Relaxed structures from a DFT study of interstitial H at the 90° Shockley partial in Si (Fd-3m)

They can include metastable forms and reference structures, such as a clean host or a free molecule. Learned potentials proposed many of the starting structures, and made any amorphous part.

The defect in the dipole's cell (HSi576, charge +3), relaxed in r2SCAN:
577
Lattice="18.8602 -18.9094 0.0129 21.0645 18.9094 -0.0214 0 0 15.3992" pbc="T T T"
Si 19.651 -16.149 0.015
Si 21.841 -15.349 0.018
Si 21.74 -12.989 0.012
Si 17.306 -12.193 0.013
Si 23.927 -12.163 0.011
Si 10.548 -9.856 0.014
Si 17.266 -9.827 0.01
Si 23.899 -9.819 0.008
Si 19.49 -9.049 0.009
Si 19.517 -6.686 0.01
Si 26.126 -6.699 0
Si 8.262 -5.884 0.009
Si 15.068 -5.895 0.004
Si 21.743 -5.902 0.006
Si 28.341 -5.935 0.021
Si 28.38 -3.59 0.028
Si 15.165 -3.529 0.004
Si 21.845 -3.541 0.008
Si 3.686 -2.76 0.019
Si 17.437 -2.757 0.004
Si 24.078 -2.757 -0.003
Si 17.735 -0.406 0.013
Si 1.09 0.396 0.027
Si 20.255 2.749 0.005
Si 7.343 2.787 0.002
Si 13.745 2.892 0.017
Si 22.501 3.544 0.002
Si 15.953 3.604 0.006
Si 29.353 5.848 0.021
Si 16.016 5.94 0.01
Si 22.616 5.905 0.003
Si 18.226 6.71 0.002
Si 24.859 6.68 0.004
Si 24.894 9.048 0.003
Si 11.643 9.061 -0.009
Si 18.249 9.059 0.005
Si 13.85 9.826 0.025
Si 20.458 9.848 -0.002
Si 27.128 9.83 0.012
Si 20.425 12.207 -0.004
Si 27.105 12.206 0.001
Si 16.021 12.944 -0.01
Si 22.636 12.993 -0.005
Si 22.539 15.354 -0.008
Si 18.109 16.13 -0.012
Si 3.352 -0.4 0.08
Si 7.632 0.424 0.072
Si 13.826 12.16 0.058
Si 30.593 -2.851 0.16
Si 13.349 0.61 0.263
Si 31.13 -0.601 0.658
Si 11.135 0.613 1.255
Si 33.334 -0.594 1.667
Si 11.719 -3.426 1.806
Si 10.579 2.863 1.76
Si 16.346 -16.148 1.94
Si 18.545 -15.343 1.943
Si 18.426 -12.984 1.937
Si 25.025 -12.96 1.923
Si 13.936 -12.226 1.936
Si 20.634 -12.198 1.936
Si 13.903 -9.838 1.928
Si 20.596 -9.84 1.932
Si 27.187 -9.82 1.907
Si 16.143 -9.051 1.938
Si 29.407 -9.096 1.926
Si 9.43 -9.039 1.942
Si 22.804 -9.047 1.933
Si 29.4 -6.776 1.933
Si 16.168 -6.677 1.94
Si 22.826 -6.696 1.932
Si 9.436 -6.635 1.93
Si 18.413 -5.904 1.936
Si 25.04 -5.923 1.925
Si 11.687 -5.824 1.869
Si 25.116 -3.575 1.927
Si 4.837 -3.536 1.948
Si 18.515 -3.539 1.94
Si 33.746 -2.888 1.929
Si 20.764 -2.752 1.93
Si 14.055 -2.702 1.908
Si 27.539 -0.479 1.877
Si 21.04 -0.398 1.913
Si 23.309 0.388 1.862
Si 37.72 0.401 1.913
Si 23.607 2.74 1.918
Si 4.082 2.759 1.934
Si 16.965 2.755 1.937
Si 19.189 3.545 1.932
Si 25.895 3.495 1.912
Si 33.108 3.533 1.913
Si 6.235 3.606 1.905
Si 12.714 3.727 1.92
Si 19.297 5.903 1.93
Si 25.981 5.871 1.92
Si 32.743 5.883 1.917
Si 12.735 6.034 1.932
Si 14.951 6.738 1.934
Si 21.521 6.697 1.927
Si 8.346 6.766 1.862
Si 28.265 9.037 1.937
Si 14.954 9.067 1.946
Si 21.557 9.059 1.927
Si 17.154 9.848 1.929
Si 23.782 9.845 1.925
Si 17.118 12.194 1.927
Si 23.759 12.212 1.923
Si 19.314 12.987 1.922
Si 25.983 13.007 1.926
Si 19.213 15.34 1.915
Si 21.403 16.141 1.915
Si 21.09 18.502 1.924
Si 31.594 -6.009 2.02
Si 27.33 -2.825 1.956
Si 7.062 -2.709 1.956
Si 14.528 -0.374 2.01
Si 4.484 0.411 2
Si 16.744 0.399 1.961
Si 29.966 2.547 2.034
H 31.624 2.765 1.959
Si 28.239 6.638 1.959
Si 31.572 -3.682 2.092
Si 6.794 -0.343 2.107
Si 29.73 0.236 2.329
Si 11.234 -0.345 3.461
Si 34.267 0.332 3.679
Si 9.474 3.68 3.695
Si 26.09 -9.074 3.839
Si 12.778 -9.028 3.847
Si 12.792 -6.629 3.824
Si 24.065 -2.765 3.85
Si 10.66 -2.651 3.753
Si 24.276 -0.409 3.826
Si 36.578 -0.417 3.784
Si 1.109 0.403 3.847
Si 26.494 0.356 3.784
Si 13.685 2.78 3.827
Si 22.515 3.541 3.845
Si 36.273 3.547 3.849
Si 22.627 5.906 3.848
Si 9.451 6.005 3.765
Si 24.872 6.685 3.844
Si 24.911 9.062 3.846
Si 20.416 12.196 3.848
Si 27.149 12.254 3.846
Si 22.626 12.983 3.846
Si 22.521 15.343 3.841
Si 18.112 16.144 3.837
Si 19.656 -16.146 3.87
Si 21.845 -15.344 3.87
Si 15.078 -12.998 3.865
Si 21.735 -12.991 3.862
Si 17.301 -12.205 3.862
Si 23.93 -12.197 3.857
Si 10.547 -9.862 3.863
Si 23.889 -9.852 3.856
Si 17.265 -9.84 3.859
Si 19.49 -9.058 3.857
Si 19.518 -6.696 3.857
Si 26.089 -6.746 3.851
Si 28.306 -6.047 3.855
Si 15.053 -5.869 3.863
Si 21.741 -5.907 3.855
Si 8.324 -5.805 3.864
Si 28.321 -3.742 3.868
Si 34.815 -3.606 3.879
Si 15.125 -3.492 3.87
Si 21.841 -3.549 3.853
Si 8.313 -3.39 3.854
Si 3.661 -2.769 3.864
Si 17.416 -2.743 3.866
Si 3.34 -0.407 3.87
Si 17.719 -0.393 3.923
Si 13.429 0.423 3.901
Si 19.989 0.395 3.872
Si 20.267 2.749 3.855
Si 26.936 2.691 3.886
Si 34.065 2.697 3.884
Si 7.299 2.89 3.857
Si 15.9 3.552 3.856
Si 29.349 5.84 3.913
Si 15.993 5.905 3.86
Si 31.607 6.642 3.868
Si 18.208 6.687 3.852
Si 11.645 6.771 3.852
Si 18.238 9.041 3.851
Si 11.638 9.091 3.859
Si 13.857 9.817 3.877
Si 20.448 9.837 3.851
Si 27.149 9.862 3.855
Si 13.841 12.14 3.909
Si 16.021 12.958 3.861
Si 30.458 -2.881 4.03
Si 29.26 3.447 4.046
Si 7.705 0.6 4.122
Si 29.886 -0.64 4.554
Si 9.908 0.603 5.123
Si 27.674 -0.626 5.534
Si 10.448 2.847 5.628
Si 11.71 -3.435 5.738
Si 33.415 -0.429 5.712
Si 37.706 0.395 5.706
Si 8.36 6.745 5.715
Si 21.108 18.509 5.743
Si 16.329 -16.155 5.803
Si 18.532 -15.353 5.797
Si 18.418 -12.993 5.792
Si 25.024 -12.946 5.796
Si 13.946 -12.2 5.785
Si 20.627 -12.207 5.789
Si 13.916 -9.825 5.77
Si 20.587 -9.849 5.786
Si 27.194 -9.831 5.761
Si 22.795 -9.062 5.779
Si 29.401 -9.068 5.794
Si 9.429 -9.044 5.791
Si 16.151 -9.045 5.781
Si 16.178 -6.678 5.778
Si 22.813 -6.714 5.782
Si 29.396 -6.746 5.803
Si 9.435 -6.644 5.785
Si 31.603 -6.004 5.844
Si 18.421 -5.905 5.78
Si 25.023 -5.949 5.776
Si 11.681 -5.832 5.763
Si 4.821 -3.552 5.78
Si 25.079 -3.613 5.78
Si 18.527 -3.545 5.78
Si 27.287 -2.908 5.773
Si 20.775 -2.753 5.78
Si 33.702 -2.793 5.781
Si 7.032 -2.71 5.77
Si 14.016 -2.696 5.818
Si 21.056 -0.401 5.792
Si 4.323 0.405 5.823
Si 16.584 0.405 5.845
Si 23.291 0.401 5.775
Si 16.952 2.749 5.784
Si 4.084 2.771 5.784
Si 23.583 2.752 5.784
Si 19.185 3.538 5.776
Si 25.85 3.531 5.795
Si 32.859 3.521 5.789
Si 6.244 3.627 5.801
Si 12.66 3.581 5.753
Si 12.704 5.926 5.763
Si 19.296 5.9 5.777
Si 25.97 5.897 5.779
Si 32.79 5.891 5.78
Si 14.916 6.695 5.784
Si 21.522 6.688 5.773
Si 28.225 6.672 5.814
Si 14.937 9.035 5.799
Si 21.557 9.051 5.774
Si 28.258 9.056 5.787
Si 17.145 9.817 5.776
Si 23.783 9.833 5.772
Si 17.121 12.162 5.772
Si 23.754 12.201 5.768
Si 19.309 12.987 5.771
Si 25.976 12.992 5.77
Si 19.216 15.347 5.766
Si 21.409 16.145 5.766
Si 31.577 -3.682 5.901
Si 6.53 -0.377 5.884
Si 14.263 -0.336 5.947
Si 30.639 2.671 5.896
Si 31.229 0.367 6.172
Si 9.815 -0.377 7.309
Si 26.765 0.331 7.543
Si 10.41 -2.683 7.596
Si 24.445 -0.41 7.641
Si 34.518 0.372 7.601
Si 9.47 3.672 7.586
Si 9.442 5.995 7.642
Si 19.652 -16.149 7.723
Si 21.842 -15.349 7.722
Si 15.074 -12.992 7.715
Si 21.74 -12.989 7.714
Si 17.296 -12.199 7.716
Si 23.927 -12.162 7.712
Si 10.55 -9.86 7.716
Si 17.261 -9.833 7.712
Si 23.899 -9.819 7.708
Si 12.785 -9.05 7.697
Si 19.487 -9.051 7.71
Si 26.108 -9.04 7.685
Si 12.813 -6.666 7.674
Si 19.516 -6.688 7.711
Si 26.126 -6.699 7.701
Si 8.262 -5.884 7.709
Si 15.067 -5.896 7.705
Si 21.743 -5.902 7.707
Si 28.34 -5.934 7.722
Si 28.381 -3.59 7.732
Si 34.805 -3.63 7.684
Si 8.187 -3.511 7.698
Si 15.165 -3.53 7.704
Si 21.848 -3.54 7.71
Si 3.685 -2.76 7.72
Si 17.436 -2.757 7.704
Si 24.082 -2.754 7.701
Si 17.734 -0.406 7.713
Si 36.727 -0.41 7.661
Si 1.088 0.396 7.729
Si 19.97 0.397 7.695
Si 20.254 2.749 7.707
Si 27.021 2.691 7.666
Si 34.018 2.706 7.713
Si 7.345 2.787 7.701
Si 13.744 2.892 7.715
Si 29.33 3.437 7.747
Si 22.5 3.544 7.709
Si 15.951 3.604 7.705
Si 36.231 3.553 7.702
Si 29.363 5.833 7.721
Si 16.016 5.941 7.709
Si 22.618 5.905 7.704
Si 31.608 6.649 7.701
Si 11.648 6.738 7.683
Si 18.226 6.711 7.702
Si 24.861 6.68 7.707
Si 24.894 9.048 7.703
Si 11.644 9.06 7.691
Si 18.249 9.06 7.705
Si 13.851 9.824 7.725
Si 20.458 9.849 7.698
Si 27.129 9.83 7.715
Si 20.424 12.207 7.696
Si 27.106 12.206 7.701
Si 16.022 12.943 7.688
Si 22.635 12.993 7.695
Si 22.538 15.355 7.693
Si 18.106 16.134 7.687
Si 3.351 -0.4 7.78
Si 7.633 0.424 7.772
Si 13.826 12.157 7.758
Si 30.594 -2.855 7.857
Si 13.348 0.61 7.962
Si 31.135 -0.61 8.361
Si 11.135 0.613 8.955
Si 33.339 -0.604 9.361
Si 11.719 -3.426 9.505
Si 10.579 2.863 9.46
Si 16.325 -16.144 9.639
Si 18.531 -15.344 9.642
Si 18.424 -12.985 9.637
Si 25.026 -12.96 9.622
Si 13.898 -12.251 9.636
Si 20.633 -12.198 9.635
Si 13.893 -9.859 9.628
Si 20.597 -9.838 9.632
Si 27.188 -9.821 9.607
Si 16.132 -9.06 9.637
Si 29.407 -9.097 9.626
Si 9.431 -9.039 9.641
Si 22.806 -9.042 9.633
Si 29.4 -6.777 9.633
Si 16.164 -6.684 9.64
Si 22.833 -6.689 9.632
Si 9.436 -6.636 9.629
Si 18.41 -5.907 9.636
Si 25.049 -5.91 9.625
Si 11.687 -5.824 9.568
Si 25.138 -3.557 9.628
Si 4.837 -3.536 9.648
Si 18.514 -3.541 9.64
Si 33.746 -2.894 9.627
Si 20.763 -2.752 9.63
Si 14.054 -2.702 9.608
Si 21.041 -0.398 9.613
Si 27.608 -0.43 9.583
Si 23.311 0.39 9.562
Si 37.711 0.404 9.613
Si 23.618 2.74 9.617
Si 4.086 2.759 9.633
Si 16.962 2.755 9.636
Si 32.732 3.391 9.626
Si 19.185 3.546 9.631
Si 25.912 3.492 9.613
Si 6.239 3.606 9.604
Si 12.714 3.727 9.62
Si 32.723 5.805 9.618
Si 19.297 5.904 9.629
Si 25.989 5.869 9.62
Si 12.735 6.034 9.631
Si 14.951 6.738 9.634
Si 21.521 6.697 9.627
Si 8.347 6.766 9.562
Si 28.268 9.031 9.637
Si 14.954 9.067 9.647
Si 21.557 9.06 9.627
Si 17.154 9.848 9.629
Si 23.782 9.845 9.625
Si 17.117 12.194 9.627
Si 23.759 12.212 9.623
Si 19.313 12.989 9.622
Si 25.983 13.007 9.626
Si 19.209 15.342 9.614
Si 21.4 16.142 9.615
Si 21.083 18.503 9.624
Si 31.594 -6.01 9.72
Si 27.354 -2.787 9.657
Si 7.062 -2.709 9.655
Si 14.527 -0.374 9.709
Si 4.484 0.41 9.699
Si 16.742 0.4 9.661
Si 30.384 2.646 9.729
Si 28.249 6.632 9.658
Si 31.572 -3.685 9.789
Si 6.795 -0.344 9.807
Si 29.805 0.341 10.019
Si 11.234 -0.345 11.161
Si 34.253 0.339 11.376
Si 9.475 3.68 11.395
Si 26.091 -9.071 11.538
Si 12.776 -9.029 11.544
Si 26.092 -6.742 11.55
Si 12.791 -6.63 11.523
Si 24.071 -2.76 11.546
Si 10.66 -2.651 11.453
Si 24.289 -0.404 11.521
Si 36.566 -0.415 11.483
Si 1.108 0.403 11.545
Si 26.507 0.369 11.472
Si 33.988 2.705 11.521
Si 13.684 2.78 11.527
Si 22.513 3.541 11.537
Si 36.215 3.537 11.532
Si 22.628 5.906 11.546
Si 9.451 6.005 11.465
Si 31.607 6.64 11.548
Si 24.874 6.685 11.54
Si 24.912 9.062 11.544
Si 20.416 12.197 11.547
Si 27.149 12.253 11.546
Si 22.625 12.984 11.545
Si 22.52 15.343 11.539
Si 18.108 16.146 11.537
Si 19.659 -16.145 11.561
Si 21.847 -15.343 11.566
Si 15.068 -13.006 11.553
Si 21.736 -12.99 11.56
Si 17.291 -12.21 11.558
Si 23.931 -12.195 11.556
Si 10.548 -9.867 11.561
Si 17.262 -9.844 11.557
Si 23.89 -9.85 11.554
Si 19.487 -9.059 11.556
Si 19.519 -6.697 11.555
Si 28.308 -6.041 11.553
Si 15.052 -5.87 11.562
Si 21.742 -5.905 11.554
Si 8.324 -5.804 11.563
Si 28.328 -3.735 11.563
Si 34.813 -3.608 11.579
Si 15.124 -3.493 11.569
Si 21.845 -3.547 11.551
Si 8.313 -3.39 11.553
Si 3.661 -2.769 11.563
Si 17.415 -2.744 11.565
Si 3.338 -0.408 11.569
Si 17.718 -0.393 11.621
Si 13.429 0.423 11.601
Si 19.987 0.395 11.569
Si 20.266 2.749 11.552
Si 26.982 2.697 11.574
Si 7.3 2.89 11.557
Si 15.899 3.552 11.556
Si 29.357 5.826 11.613
Si 15.993 5.906 11.56
Si 18.207 6.688 11.552
Si 11.645 6.771 11.552
Si 18.238 9.042 11.551
Si 11.638 9.09 11.559
Si 13.857 9.817 11.578
Si 20.447 9.838 11.551
Si 27.15 9.861 11.552
Si 13.84 12.141 11.61
Si 16.02 12.958 11.562
Si 30.462 -2.87 11.724
Si 29.32 3.428 11.674
Si 7.706 0.6 11.822
Si 29.901 -0.62 12.225
Si 9.909 0.603 12.823
Si 27.686 -0.619 13.217
Si 10.448 2.847 13.328
Si 11.709 -3.435 13.438
Si 33.412 -0.428 13.411
Si 37.704 0.394 13.4
Si 8.36 6.746 13.414
Si 21.107 18.509 13.441
Si 16.331 -16.154 13.464
Si 18.534 -15.352 13.483
Si 18.418 -12.992 13.484
Si 25.024 -12.946 13.495
Si 13.946 -12.199 13.477
Si 20.628 -12.206 13.486
Si 13.916 -9.824 13.467
Si 20.588 -9.848 13.484
Si 27.194 -9.83 13.46
Si 22.796 -9.06 13.478
Si 29.402 -9.067 13.493
Si 9.429 -9.044 13.485
Si 16.151 -9.045 13.479
Si 16.178 -6.677 13.476
Si 22.814 -6.712 13.481
Si 29.397 -6.745 13.501
Si 9.435 -6.644 13.484
Si 31.602 -5.999 13.544
Si 18.421 -5.905 13.478
Si 25.025 -5.946 13.474
Si 11.681 -5.832 13.461
Si 4.821 -3.552 13.48
Si 25.084 -3.609 13.476
Si 18.527 -3.545 13.478
Si 27.293 -2.901 13.466
Si 20.775 -2.753 13.476
Si 33.702 -2.792 13.484
Si 7.032 -2.71 13.47
Si 14.015 -2.696 13.517
Si 21.056 -0.401 13.488
Si 4.323 0.405 13.521
Si 16.584 0.405 13.544
Si 23.291 0.401 13.466
Si 16.952 2.749 13.483
Si 4.084 2.771 13.481
Si 23.582 2.753 13.473
Si 19.185 3.538 13.473
Si 25.848 3.531 13.461
Si 32.858 3.521 13.474
Si 6.244 3.627 13.499
Si 12.66 3.581 13.454
Si 12.704 5.926 13.463
Si 19.296 5.9 13.476
Si 25.969 5.897 13.477
Si 32.79 5.891 13.465
Si 14.916 6.695 13.484
Si 21.522 6.688 13.471
Si 28.224 6.671 13.502
Si 14.937 9.036 13.5
Si 21.557 9.051 13.473
Si 28.258 9.056 13.485
Si 17.145 9.818 13.476
Si 23.783 9.833 13.471
Si 17.12 12.162 13.473
Si 23.754 12.201 13.467
Si 19.309 12.986 13.47
Si 25.976 12.992 13.469
Si 19.216 15.346 13.463
Si 21.409 16.144 13.465
Si 31.574 -3.675 13.598
Si 6.53 -0.377 13.583
Si 14.263 -0.336 13.647
Si 30.638 2.672 13.58
Si 31.224 0.369 13.87
Si 9.815 -0.377 15.009
Si 26.756 0.322 15.226
Si 10.41 -2.684 15.296
Si 24.436 -0.413 15.335
Si 34.528 0.357 15.301
Si 26.973 2.687 15.35
Si 34.103 2.702 15.34
Si 9.469 3.672 15.286
Si 9.442 5.995 15.342
Si 15.086 -12.981 15.403
Si 12.786 -9.049 15.393
Si 26.108 -9.04 15.384
Si 12.813 -6.664 15.373
Si 34.805 -3.627 15.385
Si 8.187 -3.511 15.398
Si 36.738 -0.415 15.36
Si 19.971 0.397 15.393
Si 29.266 3.453 15.378
Si 36.295 3.566 15.383
Si 11.648 6.739 15.382
Si 31.607 6.652 15.38
